Relaxed crystal structures

BaPdS2 (Cmcm), relaxed in r2SCANh:
{"group": "Cmcm", "cell": {"a": 6.829, "b": 10.697, "c": 5.655}, "sites": [["Ba", "4c", 0, 0.3493, 0.25], ["Pd", "4a", 0, 0, 0], ["S", "8g", 0.2348, 0.0945, 0.25]]}
